Relaxed crystal structures

Ba2UO3N (Immm), relaxed in r2SCAN:
{"group": "Immm", "cell": {"a": 4.31, "b": 4.426, "c": 13.584}, "sites": [["Ba", "4i", 0, 0, 0.353], ["U", "2a", 0, 0, 0], ["O", "2d", 0.5, 0, 0.5], ["O", "4i", 0, 0, 0.1616], ["N", "2b", 0, 0.5, 0.5]]}

BaVTeO6 (P-31c), relaxed in r2SCAN+U:
{"group": "P-31c", "cell": {"a": 5.203, "c": 11.456}, "sites": [["Ba", "2b", 0, 0, 0], ["V", "2c", "1/3", "2/3", 0.25], ["Te", "2d", "2/3", "1/3", 0.25], ["O", "12i", 0.0009, 0.3977, 0.6542]]}

Ba3V2O7 (I4/mmm), relaxed in HSE06:
{"group": "I4/mmm", "cell": {"a": 4.014, "c": 20.695}, "sites": [["Ba", "2a", 0, 0, 0], ["Ba", "4e", 0, 0, 0.1789], ["V", "4e", 0, 0, 0.4055], ["O", "2b", 0, 0, 0.5], ["O", "4e", 0, 0, 0.3179], ["O", "8g", 0, 0.5, 0.0938]]}
